Relaxed structures: amorphous SiO2/HfO2 with an oxide layer of 50% Al and 50% Pr

Each slab has the added oxide between SiO2 below and HfO2 above. Learned potentials melted, quenched and relaxed it. DFT then relaxed only its middle, for up to 12 steps.

A slab (Al4Hf24O108Pr4Si24), relaxed in r2SCAN:
164
Lattice="10.5 0 0 0 10.5 0 0 0 29" pbc="T T F"
O 2.996 5.014 5.034
O 5.366 3.873 5.435
O 5.246 6.572 5.374
Si 4.455 5.193 5.737
O 0.257 4.085 5.998
O 7.318 8.254 5.969
Si 1.819 4.564 6.101
O 7.016 1.911 6.173
O 10.146 8.079 6.323
Si 5.887 7.631 6.459
O 3.101 0.407 6.555
O 2.465 3.141 6.622
Si 5.922 2.995 6.695
O 4.772 8.794 6.712
O 1.563 6.036 6.765
Si 8.675 8.676 6.807
O 8.685 10.321 6.856
O 2.119 8.527 7.141
Si 8.118 1.306 7.207
Si 0.922 7.451 7.204
Si 3.167 1.871 7.303
O 9.255 2.443 7.318
Si 3.418 9.474 7.288
O 4.248 5.209 7.395
O 4.739 2.2 7.451
Si 10.026 3.853 7.452
O 6.521 4.073 7.786
O 6.17 6.789 7.833
O 9.201 5.213 7.852
O 8.483 7.932 8.232
Si 5.619 5.339 8.305
O 7.323 1.287 8.622
O 0.644 3.569 8.605
O 0.328 7.123 8.697
O 2.486 1.594 8.758
Si 9.276 6.598 8.751
O 3.622 9.763 8.891
O 3.14 4.009 9.319
Si 1.89 2.979 9.425
O 5.234 5.371 9.891
O 6.267 9.771 9.959
Si 7.296 0.588 10.085
O 8.726 6.265 10.244
Si 4.592 9.73 10.173
O 8.759 0.122 10.575
Si 4.031 4.472 10.581
O 4.215 0.604 10.942
O 1.469 3.061 10.979
O 4.469 8.36 11.021
O 6.632 1.529 11.219
O 4.704 3.221 11.299
O 0.462 5.63 11.517
Si 9.341 5.434 11.558
Si 5.094 1.734 11.707
O 9.123 3.868 11.722
O 2.989 5.119 11.652
Si 1.516 4.433 11.931
Pr 6.918 7.97 11.951
O 0.146 9.529 12.128
Si 9.287 10.436 12.162
O 8.447 6.186 12.72
Al 4.042 8.278 12.753
O 8.13 9.532 12.833
O 9.536 1.345 12.874
Al 9.85 3.013 13.121
O 2.43 8.54 13.079
O 5.344 9.482 13.15
O 4.807 1.548 13.283
O 1.011 3.773 13.325
O 4.995 6.919 13.319
Si 0.939 8.966 13.447
O 6.237 4.762 13.824
Al 7.857 5.231 14.115
O 0.192 7.664 14.111
Si 5.181 0.219 14.17
O 8.9 3.866 14.402
Si 4.967 5.615 14.364
O 3.549 4.934 14.481
O 0.946 10.132 14.563
O 6.441 0.822 15.049
O 4.038 10.311 15.216
O 8.104 6.401 15.512
O 0.178 2.229 15.552
Pr 2.247 3.53 15.707
O 6.463 8.514 15.789
O 5.471 6.087 15.885
Hf 10.132 7.3 15.928
Al 5.819 2.141 16.249
O 9.177 9.133 16.206
Hf 0.147 0.286 16.251
Hf 8.949 3.04 16.281
Si 6.717 7.015 16.325
O 0.656 5.511 16.397
O 4.324 2.934 16.559
O 7.028 3.335 16.642
Hf 7.381 10.06 16.622
O 8.746 1.116 16.812
O 1.152 8.604 16.824
Hf 3.113 9.602 16.797
O 1.918 0.792 17.027
O 6.027 0.895 17.46
O 3.847 7.945 17.595
O 7.025 7.051 17.899
O 9.57 3.804 17.989
O 9.703 6.98 18.079
O 3.883 0.079 18.341
O 2.164 3.811 18.268
Hf 0.696 5.136 18.37
O 10.497 10.465 18.446
Pr 4.813 3.947 18.703
O 7.398 9.746 18.685
Hf 0.575 8.461 18.815
O 1.697 6.705 19.091
Hf 5.579 0.308 19.34
Pr 2.133 1.114 19.438
O 7.184 5.017 19.509
Hf 8.222 6.768 19.477
Hf 3.586 7.542 19.503
Hf 8.872 0.3 19.594
O 7.366 1.801 19.612
Hf 8.443 3.505 19.679
O 2.135 9.181 19.701
O 4.569 1.976 20.017
O 9.742 5.364 20.046
O 4.443 5.776 19.955
O 9.964 2.02 20.103
O 9.522 8.827 20.109
O 4.951 8.988 20.125
O 3.281 0.261 21.723
O 8.532 0.261 21.712
O 3.282 3.74 21.722
O 8.533 3.738 21.714
O 3.295 7.249 21.718
O 8.546 7.25 21.709
O 0.562 0.252 21.919
O 5.81 0.251 21.918
O 0.562 3.745 21.919
O 5.811 3.745 21.918
O 0.573 7.248 21.909
O 5.821 7.249 21.906
Hf 4.694 1.999 22.209
Hf 9.946 1.997 22.202
Hf 4.706 5.498 22.2
Hf 9.958 5.496 22.196
Hf 4.705 8.999 22.202
Hf 9.958 8.998 22.194
Hf 2.036 0.249 23.31
Hf 7.289 0.25 23.301
Hf 2.037 3.744 23.309
Hf 7.289 3.745 23.302
Hf 2.044 7.247 23.303
Hf 7.295 7.248 23.294
O 0.888 1.997 23.732
O 3.332 2 23.691
O 6.141 1.999 23.731
O 8.582 1.999 23.682
O 0.899 5.501 23.727
O 3.34 5.497 23.673
O 6.15 5.503 23.722
O 8.59 5.497 23.664
O 0.898 8.995 23.725
O 3.34 9 23.674
O 6.152 8.996 23.724
O 8.591 9.001 23.663

A slab (Al4Hf24O108Pr4Si24), relaxed in r2SCAN:
164
Lattice="10.5 0 0 0 10.5 0 0 0 29" pbc="T T F"
O 10.183 8.895 5.234
O 0.717 1.18 5.457
O 9.416 6.224 5.505
O 10.373 3.712 5.583
O 7.665 4.291 5.855
Si 0.645 10.102 5.929
O 4.187 0.811 5.952
O 5.076 3.48 5.997
Si 9.2 7.764 6
O 2.51 2.918 6.134
O 7.568 8.087 6.054
O 2.205 9.547 6.085
Si 9.216 4.729 6.159
Si 0.905 2.618 6.26
O 4.89 8.663 6.407
Si 3.995 2.358 6.526
Si 6.223 4.49 6.603
O 5.842 6.102 6.565
Si 3.746 9.859 6.626
Si 6.169 7.696 6.863
O 10.27 10.38 7.263
O 9.73 7.758 7.535
O 9.373 4.705 7.789
O 0.59 2.769 7.88
O 4.166 2.169 8.146
O 6.368 3.982 8.131
O 3.679 10.112 8.246
Si 9.988 9.17 8.276
O 6.127 0.39 8.428
O 6.428 7.874 8.486
Si 10.389 3.931 8.802
Si 4.596 0.791 8.909
O 0.977 9.071 8.897
O 8.571 9.499 8.954
O 3.493 7.823 9.168
O 4.964 5.775 9.324
Si 7.401 0.008 9.506
Si 5.059 7.357 9.467
Si 5.801 4.418 9.632
O 0.91 4.984 9.572
Si 2.138 8.449 9.818
O 9.727 3.145 9.997
O 8.175 1.233 10.264
O 4.665 3.483 10.406
O 4.537 0.887 10.475
O 6.975 4.64 10.676
O 2.417 9.793 10.686
O 1.489 7.281 10.801
O 6.723 9.791 10.752
Si 9.419 1.959 11.023
Si 0.887 5.716 11.043
O 5.232 7.754 11.034
O 0.223 0.91 11.192
Si 4.206 2.243 11.314
Si 1.776 0.542 11.493
O 2.548 2.006 11.496
O 9.942 5.614 11.75
Si 6.159 8.806 11.858
O 1.833 5.251 12.316
O 9.239 2.724 12.443
O 7.411 7.864 12.373
Pr 7.891 5.065 12.633
O 4.946 2.083 12.701
O 10.094 8.322 12.808
O 2.107 10.335 12.942
O 5.391 9.625 13.006
Pr 1.6 7.705 13.382
Si 8.629 8.259 13.421
Pr 0.659 3.625 13.608
Al 5.23 0.718 13.731
O 8.297 9.738 13.966
Si 2.292 0.254 14.502
O 6.28 4.555 14.455
O 8.412 7.071 14.499
O 6.647 1.167 14.686
O 1.28 1.505 14.669
O 9.384 4.465 14.838
O 3.793 0.788 14.859
O 3.736 3.705 15.02
Si 7.996 0.311 15.095
O 9.178 1.416 15.245
O 1.797 9.383 15.18
Si 4.939 4.767 15.339
O 0.64 7.067 15.392
O 4.384 6.282 15.491
Pr 7.608 3.195 16.028
Hf 9.331 6.133 16.036
O 4.932 9.116 16.421
Hf 0.353 1.549 16.526
O 1.395 3.37 16.467
Al 0.847 8.512 16.526
O 7.654 10.196 16.543
Hf 3.685 2.422 16.585
O 5.338 4.122 16.87
O 7.797 5.263 17.064
Hf 4.197 7.483 17.093
O 0.051 10.114 17.135
Al 6.002 10.254 17.097
O 2.283 1.052 17.322
O 5.384 1.431 17.346
O 9.739 7.796 17.46
O 2.282 8.279 17.534
O 9.359 2.373 17.63
O 10.301 5.305 17.717
O 2.871 5.944 18.069
O 5.99 6.945 18.069
Hf 1.552 4.426 18.212
O 3.246 3.146 18.435
Hf 6.27 4.909 18.662
Hf 9.726 9.607 18.926
O 6.249 10.056 18.861
O 6.984 2.854 19.057
Al 5.881 1.357 19.207
Hf 9.62 6.594 19.209
Hf 2.401 1.504 19.342
O 0.743 2.907 19.402
Hf 2.325 7.372 19.408
O 4.16 8.192 19.376
Hf 9.108 2.494 19.543
O 8.244 8.233 19.537
O 0.487 8.193 19.63
Hf 6.177 8.181 19.627
O 8.462 0.608 19.674
O 0.826 0.267 19.801
O 4.29 0.864 19.839
O 8.006 5.383 19.8
O 4.808 5.309 19.866
O 0.961 5.695 19.871
O 2.674 1.624 21.458
O 6.173 1.622 21.459
O 9.68 1.626 21.46
O 2.672 6.874 21.456
O 6.177 6.87 21.454
O 9.684 6.876 21.457
O 2.67 4.346 21.655
O 6.173 4.344 21.651
O 9.674 4.347 21.651
O 2.675 9.597 21.658
O 6.174 9.594 21.652
O 9.676 9.597 21.657
Hf 0.925 0.212 21.944
Hf 4.423 0.21 21.943
Hf 7.923 0.209 21.944
Hf 0.923 5.463 21.941
Hf 4.421 5.459 21.937
Hf 7.922 5.459 21.939
Hf 2.67 2.874 23.043
Hf 6.17 2.873 23.043
Hf 9.673 2.876 23.044
Hf 2.674 8.123 23.043
Hf 6.174 8.12 23.041
Hf 9.677 8.125 23.045
O 0.923 1.582 23.416
O 4.422 1.577 23.416
O 7.919 1.577 23.415
O 0.924 6.83 23.417
O 4.425 6.825 23.41
O 7.924 6.827 23.41
O 0.919 4.024 23.47
O 4.422 4.018 23.465
O 7.922 4.02 23.466
O 0.926 9.272 23.473
O 4.426 9.267 23.468
O 7.922 9.269 23.469

A slab (Al4Hf24O108Pr4Si24), relaxed in r2SCAN:
164
Lattice="10.5 0 0 0 10.5 0 0 0 29" pbc="T T F"
O 1.71 0.561 5.267
O 2.025 3.406 5.395
O 9.518 6.581 5.647
O 8.828 3.955 5.706
O 2.77 6.049 5.657
O 10.242 9.147 5.741
O 4.935 7.755 5.77
O 2.35 8.626 5.775
Si 1.447 2 5.988
O 10.325 1.927 6.111
Si 1.227 9.735 6.111
O 7.623 1.511 6.216
Si 3.375 7.465 6.226
O 7.717 8.217 6.322
Si 2.111 4.739 6.371
Si 9.323 7.994 6.429
Si 8.882 2.516 6.483
Si 9.522 5.212 6.49
Si 6.15 8.318 6.742
O 5.924 9.937 6.834
O 0.576 4.932 6.869
Si 6.875 0.625 7.382
O 2.175 1.933 7.445
O 3.033 4.495 7.666
O 1.116 10.161 7.7
O 8.635 5.38 7.857
O 3.365 7.484 7.851
O 9.944 7.774 7.935
O 8.842 2.826 8.081
O 5.944 7.46 8.122
O 8.086 10.448 8.227
O 5.98 1.523 8.374
Si 1.67 0.915 8.598
Si 8.258 4.146 8.833
Si 4.543 7.228 8.94
O 6.67 3.954 9.056
Si 3.349 4.419 9.248
O 2.912 0.165 9.354
Si 5.755 2.688 9.43
O 4.229 3.095 9.415
Si 0.075 8.212 9.378
O 1.663 8.299 9.455
O 4.23 5.758 9.599
O 0.859 1.76 9.706
O 9.91 9.617 9.837
Si 8.409 10.18 9.814
O 4.237 8.404 10.011
Si 2.817 9.222 10.139
O 2.122 4.035 10.273
O 8.954 4.397 10.254
O 7.323 9.112 10.401
O 10.214 7.181 10.569
O 8.478 0.902 10.933
O 6.125 2.189 10.89
Si 1.487 2.648 10.939
O 2.375 9.505 11.632
Si 9.492 4.231 11.728
O 0.213 3.187 11.827
Si 7.183 8.47 11.906
O 2.26 1.792 12.031
O 8.114 7.162 12.03
Si 9.731 7.087 12.105
Si 5.532 1.968 12.36
O 4.611 0.666 12.485
Si 8.294 0.725 12.541
O 10.09 5.54 12.472
O 5.778 8.343 12.585
Al 2.904 0.256 12.701
O 8.407 3.624 12.776
O 8.037 9.609 12.839
O 4.869 3.283 12.96
O 6.909 1.364 13.127
O 10.291 8.076 13.264
O 9.571 0.928 13.535
O 6.589 5.401 13.732
Si 7.744 4.364 14.099
O 3.169 9.724 14.139
Al 5.288 4.347 14.247
Pr 5.576 9.848 14.287
Pr 0.348 3.29 14.481
Hf 9.821 9.602 14.508
O 6.802 3.239 14.911
O 1.692 1.672 15.078
O 8.913 4.744 15.09
Pr 2.697 7.921 15.44
O 4.641 1.549 15.475
O 4.463 4.793 15.646
O 1.396 4.892 15.577
O 8.23 9.695 15.628
O 0.705 9.239 15.877
Al 3.024 1.809 16.115
Al 6.06 2.231 16.145
O 4.801 8.8 16.149
O 6.494 0.915 17.285
O 2.978 3.22 17.291
O 10.142 3.352 17.251
O 6.183 3.38 17.438
Pr 8.211 4.817 17.357
O 2.93 0.682 17.543
O 9.922 0.754 17.548
Hf 1.201 4.677 17.517
O 6.157 6.055 17.542
O 10.196 6.082 17.525
O 2.903 6.019 17.573
O 2.72 8.714 17.625
Hf 4.564 4.742 17.667
Hf 8.156 10.124 17.654
Hf 4.611 9.746 17.896
Hf 0.956 9.838 17.962
O 9.558 8.79 18.159
O 6.658 8.913 18.23
Hf 9.977 2.183 19.001
Hf 2.932 2.095 19.137
O 8.186 3.205 19.149
Hf 6.415 2.131 19.16
O 1.242 3.231 19.224
Hf 10.04 7.144 19.178
Hf 6.234 7.186 19.152
Hf 2.822 7.262 19.172
O 4.606 3.248 19.312
O 1.136 8.444 19.448
O 4.518 8.41 19.358
O 1.151 0.683 19.542
O 4.739 0.683 19.511
O 8.048 0.658 19.516
O 8.135 6.298 19.483
O 1.195 5.896 19.604
O 4.588 5.911 19.589
O 9.884 1.843 21.244
O 2.899 7.088 21.246
O 6.405 7.095 21.25
O 9.889 7.089 21.241
O 2.89 1.839 21.25
O 6.39 1.847 21.256
O 2.895 4.561 21.446
O 9.894 4.561 21.442
O 2.897 9.812 21.438
O 6.395 9.816 21.445
O 9.892 9.816 21.434
O 6.394 4.567 21.452
Hf 1.143 0.428 21.723
Hf 4.645 0.431 21.736
Hf 8.143 0.435 21.73
Hf 1.144 5.674 21.727
Hf 4.645 5.679 21.735
Hf 8.147 5.682 21.732
Hf 2.891 3.09 22.838
Hf 6.392 3.096 22.842
Hf 9.89 3.091 22.834
Hf 2.896 8.342 22.828
Hf 6.4 8.344 22.834
Hf 9.895 8.343 22.824
O 1.135 1.794 23.199
O 4.638 1.797 23.212
O 8.143 1.801 23.208
O 1.145 7.046 23.194
O 4.65 7.047 23.204
O 8.155 7.051 23.206
O 1.146 9.488 23.249
O 1.142 4.237 23.262
O 4.639 4.24 23.266
O 8.144 4.245 23.263
O 4.645 9.488 23.258
O 8.148 9.494 23.256

A slab (Al4Hf24O108Pr4Si24), relaxed in r2SCAN:
164
Lattice="10.5 0 0 0 10.5 0 0 0 29" pbc="T T F"
O 8.546 9.016 5.136
O 9.991 1.163 5.333
O 8.214 6.169 5.366
O 1.482 3.083 5.761
O 9.409 3.753 5.779
Si 7.879 7.685 5.9
Si 9.007 10.452 5.888
O 6.736 4.058 5.962
O 2.165 5.665 6.045
O 7.59 0.715 6.104
Si 10.462 2.546 6.122
O 6.249 7.796 6.055
Si 8.198 4.75 6.209
O 3.49 7.952 6.348
O 4.088 3.887 6.382
Si 2.477 4.132 6.53
O 5.176 10.099 6.571
Si 4.969 8.501 6.793
Si 2.273 7.023 6.943
Si 5.566 3.624 7.01
O 0.841 7.789 6.992
Si 6.334 0.602 7.123
O 9.816 9.944 7.213
O 5.664 2.043 7.323
O 8.616 7.689 7.337
O 10.492 2.224 7.705
Si 10.016 8.405 7.714
O 8.33 4.993 7.826
O 2.137 4.033 8.114
O 5.89 4.426 8.409
O 4.992 8.235 8.382
O 6.987 0.029 8.488
O 2.608 6.528 8.468
Si 7.31 4.896 9.09
O 0.906 0.329 9.174
Si 0.075 1.708 9.226
O 10.335 8.448 9.286
Si 5.992 9.505 9.348
Si 3.339 7.541 9.508
Si 2.417 3.481 9.639
O 3.734 2.487 9.67
O 6.968 6.329 9.68
O 2.383 8.767 9.821
O 4.761 10.447 9.769
O 9.073 1.628 9.871
O 1.035 2.729 10.07
Si 0.859 9.474 10.067
O 7.9 3.917 10.214
Si 4.737 1.462 10.449
O 6.307 1.902 10.421
O 6.847 8.726 10.419
O 4.114 6.758 10.649
Si 7.858 2.362 10.693
O 2.611 4.657 10.731
Si 7.387 7.248 10.952
O 8.964 7.006 11.231
O 0.411 9.876 11.523
Si 3.318 5.719 11.756
O 4.111 1.205 11.905
O 8.191 2.248 12.251
O 2.239 6.801 12.338
O 6.746 6.837 12.343
O 2.952 9.375 12.526
O 4.159 5.062 12.934
Hf 8.916 6.004 12.97
Si 3.998 0.037 13.054
Pr 0.721 0.574 13.44
Si 2.456 8.039 13.391
O 7.74 4.53 13.482
O 5.932 2.616 13.65
Si 7.487 2.927 13.613
O 0.136 5.238 13.618
O 5.296 9.915 13.7
O 1.216 2.813 14.001
O 1.018 8.465 14
O 3.112 0.759 14.264
O 8.677 7.313 14.341
Pr 5.66 6.638 14.392
O 3.546 7.749 14.532
Si 0.802 4.209 14.657
O 8.372 2.335 14.819
Pr 4.1 3.152 14.776
Al 9.957 8.36 14.784
O 9.631 10.093 14.81
O 2.063 4.747 15.58
O 5.536 4.82 15.867
Pr 4.411 9.877 15.862
O 10.292 4.088 16.02
Al 9.213 2.692 16.255
O 5.762 8.022 16.287
O 5.235 1.609 16.407
O 10.167 8.335 16.537
O 10.396 1.392 16.578
Al 9.638 10.211 16.59
Hf 1.297 4.685 17.502
Al 5.981 4.966 17.536
O 8.056 2.71 17.618
O 8.142 10.449 17.608
O 2.553 2.958 17.739
O 2.706 10.381 17.73
O 2.223 6.587 17.763
O 7.345 6.228 17.877
Hf 6.324 1.417 17.994
O 5.472 9.956 18.084
Hf 6.05 7.916 18.219
Hf 0.742 7.965 18.213
O 0.19 9.995 18.186
Hf 1.123 1.355 18.287
O 10.34 6.03 18.339
O 4.934 6.134 18.368
O 5.531 3.495 18.47
O 0.155 3.328 18.558
Hf 3.749 3.005 19.386
Hf 8.676 6.474 19.373
Hf 3.366 6.644 19.441
Hf 3.804 10.12 19.377
Hf 8.988 10.053 19.45
O 4.894 1.329 19.535
Hf 8.917 2.882 19.477
O 4.631 8.245 19.632
O 9.887 8.166 19.646
O 10.145 1.235 19.759
O 2.598 4.742 19.796
O 2.142 8.31 19.819
O 7.47 8.263 19.755
O 2.407 1.336 19.92
O 7.61 1.261 19.89
O 7.979 4.669 19.953
O 3.51 3.008 21.55
O 3.512 6.506 21.548
O 3.511 10.004 21.548
O 8.76 3.009 21.557
O 8.763 6.505 21.555
O 8.764 10.006 21.557
O 0.982 3.011 21.745
O 6.235 3.012 21.748
O 0.985 6.51 21.747
O 6.236 6.512 21.75
O 0.984 10.011 21.748
O 6.236 10.013 21.747
Hf 2.098 1.262 22.032
Hf 7.35 1.262 22.04
Hf 2.099 4.761 22.033
Hf 7.351 4.762 22.041
Hf 2.1 8.261 22.033
Hf 7.351 8.262 22.041
Hf 4.763 3.01 23.134
Hf 10.015 3.01 23.139
Hf 4.763 6.511 23.135
Hf 10.015 6.51 23.139
Hf 4.763 10.01 23.133
Hf 10.015 10.01 23.14
O 3.468 1.259 23.503
O 8.72 1.262 23.512
O 3.47 4.762 23.505
O 8.721 4.762 23.515
O 3.47 8.258 23.506
O 8.722 8.258 23.514
O 0.661 1.262 23.561
O 5.909 1.261 23.561
O 0.663 4.76 23.559
O 5.91 4.76 23.562
O 0.662 8.262 23.56
O 5.91 8.263 23.561

A slab (Al4Hf24O108Pr4Si24), relaxed in r2SCAN:
164
Lattice="10.5 0 0 0 10.5 0 0 0 29" pbc="T T F"
O 1.194 2.421 5.184
O 9.444 0.815 5.543
O 3.773 2.955 5.609
O 1.853 4.984 5.566
O 1.628 7.661 5.661
O 5.391 8.342 5.818
O 7.312 9.922 5.842
Si 2.246 3.444 5.901
O 3.962 6.274 5.888
O 5.031 0.62 5.958
Si 0.433 1.247 6.005
O 1.341 10.381 5.962
O 9.752 8.802 6.132
Si 2.404 6.354 6.256
O 6.418 5.698 6.389
Si 0.856 8.887 6.4
Si 5.823 9.786 6.431
Si 8.786 10.09 6.395
Si 4.861 2.137 6.516
O 6.269 3.005 6.528
Si 5.295 6.881 6.531
Si 6.443 4.4 7.381
O 0.125 1.775 7.509
O 2.088 3.343 7.5
O 2.34 6.485 7.885
O 1.108 8.76 7.997
O 8.699 10.322 8.01
O 4.353 1.982 8.067
O 5.27 7.155 8.133
O 5.719 9.681 8.06
O 5.158 4.375 8.376
O 7.704 4.504 8.412
Si 0.986 2.712 8.489
Si 1.553 7.498 8.899
Si 5.941 8.342 8.989
O 0.121 3.906 9.136
Si 4.601 3.094 9.248
O 7.578 8.316 9.236
O 0.316 6.569 9.363
Si 8.433 9.698 9.454
O 1.401 1.774 9.735
Si 7.858 4.385 10.039
O 3.415 3.753 10.142
Si 0.127 5.164 10.095
O 5.589 2.257 10.247
O 9.859 9.45 10.175
O 7.504 0.264 10.259
O 1.938 8.291 10.253
O 8.085 2.828 10.419
O 5.344 8.317 10.473
O 9.106 5.261 10.622
Si 7.001 1.691 10.808
O 6.602 4.91 10.927
Si 0.697 9.097 11.019
Si 1.105 1.543 11.339
O 1.221 4.872 11.253
Si 2.581 3.962 11.536
O 1.45 10.447 11.591
O 10.195 1.918 11.94
O 2.233 2.475 12.072
Si 5.568 8.181 12.096
O 0.309 8.235 12.293
O 6.921 1.569 12.452
Si 6.76 5.333 12.512
O 6.653 6.969 12.504
O 6.383 9.497 12.605
O 3.296 4.812 12.666
O 4.158 8.059 12.76
O 8.194 4.851 13.113
Si 6.832 0.248 13.485
O 5.69 4.618 13.458
Pr 9.669 6.696 13.543
Pr 2.375 9.023 13.747
Pr 9.014 2.656 13.755
O 8.379 0.142 13.982
Si 4.174 4.732 14.034
O 1.125 7.299 14.644
O 5.971 0.564 14.801
O 2.896 0.526 14.927
O 3.819 3.413 14.895
O 0.555 2.732 15.014
O 3.963 5.993 14.96
O 0.337 10.391 14.963
Al 9.267 9.807 15.316
Al 1.358 1.208 15.401
O 9.031 8.013 15.4
O 10.099 5.297 15.606
O 3.649 8.662 15.753
O 7.882 2.71 15.951
Al 0.398 3.91 16.318
Al 3.84 7.032 16.317
Hf 0.41 7.139 16.442
Hf 6.837 1.123 16.589
O 8.284 10.26 16.708
Hf 3.72 10.368 16.728
Hf 3.563 3.174 16.821
O 2.021 1.492 17.063
O 4.838 1.602 17.139
O 2.266 6.742 17.135
O 1.861 4.178 17.324
O 5.298 6.942 17.288
Pr 7.393 8.067 17.367
O 0.272 8.906 17.404
O 5.719 9.765 17.548
O 10.109 2.988 17.644
O 4.875 4.216 17.814
Hf 8.211 3.71 17.942
O 7.586 5.736 18.214
O 10.38 6.005 18.181
O 7.058 2.189 18.366
O 3.236 9.691 18.544
Hf 1.241 2.366 18.909
Hf 1.868 5.832 18.958
Hf 5.417 5.844 19.046
O 3.244 2.51 19.054
O 8.845 8.128 19.281
Hf 0.072 9.179 19.314
Hf 5.208 2.441 19.373
O 3.622 6.469 19.395
Hf 4.935 9.332 19.433
O 8.883 4.122 19.725
Hf 9.098 6.051 19.706
O 0.771 0.594 19.753
O 6.145 7.693 19.791
O 5.774 0.563 19.937
O 1.241 4.15 19.914
O 1.048 7.549 19.915
O 6.098 4.132 19.986
O 4.935 2.368 21.555
O 10.185 2.369 21.554
O 4.934 5.871 21.554
O 10.184 5.871 21.553
O 4.934 9.368 21.553
O 10.184 9.371 21.552
O 2.213 5.861 21.749
O 2.213 9.362 21.75
O 7.463 9.362 21.749
O 2.213 2.362 21.75
O 7.463 2.363 21.751
O 7.463 5.861 21.752
Hf 1.099 0.612 22.038
Hf 6.35 0.611 22.037
Hf 1.1 4.112 22.038
Hf 6.35 4.113 22.039
Hf 1.101 7.612 22.036
Hf 6.35 7.612 22.038
Hf 3.686 2.361 23.14
Hf 8.937 2.362 23.14
Hf 3.685 5.861 23.139
Hf 8.936 5.862 23.138
Hf 3.686 9.36 23.138
Hf 8.936 9.362 23.138
O 4.981 0.614 23.51
O 10.232 0.617 23.512
O 4.981 4.116 23.511
O 10.232 4.117 23.508
O 4.981 7.616 23.511
O 10.232 7.617 23.509
O 2.541 0.611 23.564
O 7.791 0.612 23.562
O 2.54 4.111 23.564
O 7.791 4.112 23.567
O 2.54 7.611 23.562
O 7.791 7.612 23.563

A slab (Al4Hf24O108Pr4Si24), relaxed in r2SCAN:
164
Lattice="10.5 0 0 0 10.5 0 0 0 29" pbc="T T F"
O 4.05 3.231 5.295
O 6.595 4.036 5.367
O 1.349 4.02 5.547
O 7.47 6.649 5.558
O 6.12 1.372 5.704
O 5.039 7.69 5.713
O 3.249 5.728 5.777
Si 5.555 2.891 5.879
O 6.96 9.418 5.914
Si 2.902 4.169 6.027
O 9.084 4.483 5.966
Si 7.578 5.099 6.132
Si 6.583 7.89 6.194
O 8.576 0.774 6.386
Si 0.034 3.964 6.532
Si 3.808 7.034 6.542
Si 7.029 0.372 6.64
O 2.605 8.134 6.651
O 0.008 2.388 6.919
O 0.534 10.145 6.883
Si 9.966 0.881 7.196
O 5.448 2.96 7.486
Si 1.488 8.949 7.537
O 2.979 3.756 7.619
O 0.316 5.029 7.723
O 6.995 5.216 7.667
O 6.71 7.757 7.818
O 4.504 6.445 7.916
O 0.514 7.755 8.093
O 6.599 0.377 8.265
Si 4.164 3.02 8.443
Si 6.077 6.374 8.385
O 2.411 9.719 8.623
O 9.461 0.794 8.726
Si 0.559 6.25 8.734
O 3.743 1.508 8.851
Si 3.449 0.03 9.514
O 9.51 5.96 9.491
O 4.576 3.919 9.74
O 4.563 9.347 9.68
O 1.725 5.908 9.774
Si 6.916 0.617 9.903
O 9.64 3.332 10.023
O 6.015 6.911 9.96
Si 9.61 1.696 10.098
O 5.912 1.833 10.423
O 7.22 4.266 10.362
Si 8.87 4.763 10.429
Si 5.683 8.476 10.46
O 6.871 9.587 10.509
O 8.219 1.183 10.702
Si 5.857 3.453 10.808
O 0.43 1.227 10.877
O 2.925 0.385 10.973
Pr 2.778 4.628 11.416
Si 1.684 0.929 11.863
O 9.053 5.332 11.909
O 5.333 8.14 12.009
O 5.118 3.894 12.165
O 3.065 6.574 12.424
O 2.109 2.383 12.508
O 1.396 10.286 12.925
Si 4.313 7.371 13.054
Pr 7.761 6.594 13.24
O 9.117 8.465 13.473
O 8.337 1.152 13.596
O 7.743 3.979 13.931
O 5.359 6.466 13.906
O 3.57 8.512 13.917
Pr 0.998 8.323 13.952
O 3.877 1.099 14.115
Al 2.688 2.435 14.226
Al 8.692 10.033 14.239
O 2.507 4.253 14.301
Si 7.711 2.393 14.357
O 6.114 2.21 14.659
O 10.378 4.992 14.733
Al 3.69 9.987 14.74
O 10.26 10.208 15.01
Pr 5.397 4.564 15.165
Si 1.404 5.02 15.251
O 1.401 1.971 15.373
Al 8.855 4.491 15.473
O 1.952 6.538 15.492
O 7.598 9.792 15.542
Si 5.045 1.415 15.646
O 7.774 5.927 15.586
Si 0.917 0.489 15.734
O 2.167 9.885 15.682
O 3.923 2.692 15.839
O 8.431 2.724 15.822
O 4.923 10.313 15.904
O 1.381 4.493 16.836
O 5.898 1.698 17.128
O 0.687 0.473 17.327
O 6.45 4.498 17.375
O 9.057 4.531 17.398
O 3.825 4.761 17.387
O 6.408 7.862 17.39
Hf 7.654 9.545 17.43
O 8.961 7.949 17.472
O 3.671 8.059 17.535
Hf 2.634 2.944 17.581
Hf 2.438 6.42 17.648
O 1.157 8.06 17.552
Hf 7.671 6.303 17.7
O 8.531 0.941 17.775
O 3.293 1.03 17.773
Hf 7.629 2.755 17.829
Hf 2.358 9.679 17.965
O 0.928 2.736 18.759
O 6.15 9.925 18.846
Hf 10.14 0.911 19.021
Hf 4.989 1.07 18.976
Hf 10.317 4.454 18.995
Hf 5.111 4.59 19.031
O 1.001 6.074 19.046
Hf 5.101 8.036 18.97
Hf 10.279 7.996 19.026
O 6.221 2.764 19.343
O 6.254 6.257 19.257
O 3.659 2.962 19.358
O 8.958 6.221 19.425
O 3.693 6.298 19.435
O 8.947 9.649 19.439
O 0.975 9.772 19.441
O 8.958 2.816 19.465
O 3.74 9.73 19.51
O 4.841 1.018 21.127
O 10.089 1.019 21.12
O 4.838 4.514 21.128
O 10.088 4.516 21.122
O 4.836 8.013 21.121
O 10.085 8.014 21.116
O 2.311 1.018 21.321
O 7.558 1.014 21.318
O 2.308 4.516 21.322
O 7.557 4.513 21.32
O 2.304 8.016 21.311
O 7.556 8.014 21.31
Hf 3.425 2.767 21.612
Hf 8.673 2.764 21.605
Hf 3.422 6.267 21.605
Hf 8.672 6.265 21.599
Hf 3.422 9.764 21.603
Hf 8.672 9.764 21.597
Hf 0.835 1.014 22.708
Hf 6.086 1.012 22.712
Hf 0.833 4.515 22.71
Hf 6.085 4.513 22.713
Hf 0.833 8.015 22.703
Hf 6.085 8.012 22.705
O 1.978 2.766 23.135
O 4.787 2.768 23.091
O 7.23 2.762 23.131
O 10.036 2.767 23.082
O 1.977 6.268 23.129
O 4.786 6.268 23.083
O 7.23 6.266 23.127
O 10.034 6.27 23.078
O 1.979 9.762 23.127
O 4.788 9.763 23.078
O 7.231 9.761 23.127
O 10.037 9.766 23.073
